Relaxed surfaces of ZnIn2Se4 (I-4)

Miller indices refer to the conventional cell with roughly a = 5.7 Å, c = 11.4 Å. A slab's termination, or an adsorbate's site, needn't be the most stable one. Unless it was free, the lattice is the bulk crystal's, which may come from another functional.

A (102) slab (12 In, 24 Se and 6 Zn atoms), relaxed in r2SCAN+rVV10 with the first 14 atoms held:
42
Lattice="5.7024 0 0 0 16.2214 0 0 0 24.7781" pbc="T T F"
Se 1.502 6.261 11.225
In 0 0.092 11.418
In 0 4.148 11.418
Zn 0 8.203 11.418
Se 1.228 10.338 11.416
Se 1.623 2.119 11.525
Se 1.349 14.094 11.506
Se 4.354 12.367 13.253
Se 4.079 0.223 13.444
In 2.851 6.198 13.446
In 2.851 10.254 13.446
Zn 2.851 14.309 13.446
Se 4.2 3.978 13.534
Se 4.475 8.225 13.553
Se 1.006 6.124 6.373
Se 1.467 14.172 7.13
Se 1.694 2.04 7.216
Se 1.463 10.241 7.214
In 0.344 4.031 7.689
In 0.253 8.04 7.739
Zn 0.32 12.342 7.92
Se 4.398 0.178 9.177
Zn 2.803 2.044 9.327
In 2.757 14.383 9.285
Se 4.114 4.257 9.38
In 2.895 10.263 9.426
Se 4.126 7.95 9.51
Se 4.415 12.293 9.66
Se 1.356 2.223 15.169
Zn 0.019 4.228 15.469
Se 1.196 6.372 15.458
Se 1.364 10.034 15.543
In 5.656 16.157 15.503
In 5.65 12.286 15.572
Se 1.683 14.273 15.624
In 3.183 2.134 16.894
Zn 3.187 10.326 17.135
In 3.11 6.499 17.163
Se 4.426 4.293 17.6
Se 4.248 12.334 17.644
Se 4.365 0.127 17.723
Se 4.035 8.43 18.309

A (102) slab (12 In, 24 Se and 6 Zn atoms), relaxed in r2SCAN+rVV10 with the first 21 atoms held:
42
Lattice="5.7024 0 0 0 16.2214 0 0 0 26.8056" pbc="T T F"
Se 1.502 6.261 11.225
In 0 0.092 11.418
In 0 4.148 11.418
Zn 0 8.203 11.418
Se 1.228 10.338 11.416
Se 1.623 2.119 11.525
Se 1.349 14.094 11.506
Se 4.354 12.367 13.253
Se 4.079 0.223 13.444
In 2.851 6.198 13.446
In 2.851 10.254 13.446
Zn 2.851 14.309 13.446
Se 4.2 3.978 13.534
Se 4.475 8.225 13.553
Se 1.502 2.252 15.28
In 0 0.138 15.473
Zn 0 4.194 15.473
Se 1.228 6.329 15.471
In 0 12.304 15.473
Se 1.349 10.085 15.561
Se 1.623 14.331 15.581
Se 1.297 14.257 7.25
Se 1.448 10.208 7.272
In 0.74 7.499 7.873
Zn 0.374 12.23 7.96
Se 4.395 0.163 9.166
Se 4.244 4.253 9.343
In 2.783 14.305 9.276
In 2.935 10.187 9.371
Se 4.21 7.974 9.507
Se 4.409 12.287 9.702
Zn 3.296 2.195 9.795
In 3.252 2.109 17.091
Se 4.03 8.433 17.217
Zn 2.792 10.582 17.46
In 2.755 6.161 17.555
Se 4.428 0.021 17.722
Se 4.52 4.245 17.726
Se 4.602 12.189 17.886
In 0.295 8.494 18.783
Se 0.883 10.966 19.149
Se 1.404 6.469 19.73

A (102) slab (12 In, 24 Se and 6 Zn atoms), relaxed in r2SCAN+rVV10 with the first 21 atoms held:
42
Lattice="5.7024 0 0 0 16.2214 0 0 0 26.8056" pbc="T T F"
Se 1.502 6.261 11.225
In 0 0.092 11.418
In 0 4.148 11.418
Zn 0 8.203 11.418
Se 1.228 10.338 11.416
Se 1.623 2.119 11.525
Se 1.349 14.094 11.506
Se 4.354 12.367 13.253
Se 4.079 0.223 13.444
In 2.851 6.198 13.446
In 2.851 10.254 13.446
Zn 2.851 14.309 13.446
Se 4.2 3.978 13.534
Se 4.475 8.225 13.553
Se 1.502 2.252 15.28
In 0 0.138 15.473
Zn 0 4.194 15.473
Se 1.228 6.329 15.471
In 0 12.304 15.473
Se 1.349 10.085 15.561
Se 1.623 14.331 15.581
Se 1.331 14.229 7.228
Se 1.461 10.211 7.265
In 0.709 7.555 7.901
Zn 0.366 12.232 7.958
Se 4.389 0.169 9.165
Se 4.258 4.256 9.33
In 2.782 14.311 9.285
In 2.936 10.191 9.384
Se 4.185 7.952 9.514
Se 4.411 12.285 9.693
Zn 3.29 2.206 9.794
In 3.254 2.116 17.097
Se 4.045 8.452 17.229
Zn 2.788 10.605 17.477
In 2.767 6.191 17.559
Se 4.415 0.014 17.713
Se 4.516 4.254 17.716
Se 4.555 12.243 17.838
In 0.312 8.518 18.807
Se 0.932 10.964 19.166
Se 1.383 6.449 19.713

A (102) slab (18 In, 36 Se and 9 Zn atoms), relaxed in r2SCAN+rVV10 with the first 21 atoms held:
63
Lattice="5.7024 0 0 0 16.2214 0 0 0 30.8607" pbc="T T F"
Se 4.354 12.367 13.253
Se 4.079 0.223 13.444
In 2.851 6.198 13.446
In 2.851 10.254 13.446
Zn 2.851 14.309 13.446
Se 4.2 3.978 13.534
Se 4.475 8.225 13.553
Se 1.502 2.252 15.28
In 0 0.138 15.473
Zn 0 4.194 15.473
Se 1.228 6.329 15.471
In 0 12.304 15.473
Se 1.349 10.085 15.561
Se 1.623 14.331 15.581
Se 4.354 8.358 17.308
In 2.851 2.189 17.501
In 2.851 6.245 17.501
Zn 2.851 10.3 17.501
Se 4.079 12.435 17.499
Se 4.475 4.216 17.608
Se 4.2 16.191 17.589
Se 1.063 6.111 6.401
Se 1.465 14.143 7.099
Se 1.693 2.012 7.186
Se 1.475 10.218 7.228
In 0.361 4.01 7.684
In 0.278 8.009 7.772
Zn 0.339 12.315 7.928
Se 4.425 0.178 9.128
In 2.789 14.386 9.224
Zn 2.817 2.041 9.288
Se 4.126 4.243 9.364
In 2.918 10.246 9.428
Se 4.131 7.933 9.519
Se 4.425 12.29 9.664
Se 1.489 6.236 11.214
In 5.687 0.081 11.386
In 5.695 4.092 11.424
Se 1.227 10.288 11.408
Se 1.647 2.107 11.491
Zn 5.7 8.163 11.455
Se 1.409 14.136 11.463
Se 1.565 14.458 19.37
Se 1.243 2.282 19.542
In 0.009 8.354 19.483
In 5.69 12.419 19.545
Zn 0.003 0.128 19.555
Se 1.355 6.134 19.637
Se 1.624 10.352 19.651
Se 4.218 4.33 21.241
Zn 2.904 6.356 21.549
Se 4.077 8.492 21.535
In 2.832 2.042 21.6
Se 4.555 0.15 21.731
Se 4.233 12.145 21.658
In 2.819 14.386 21.72
In 0.36 4.262 22.953
In 0.295 8.614 23.221
Zn 0.36 12.425 23.246
Se 1.605 6.405 23.68
Se 1.514 2.242 23.799
Se 1.385 14.452 23.764
Se 1.229 10.527 24.391
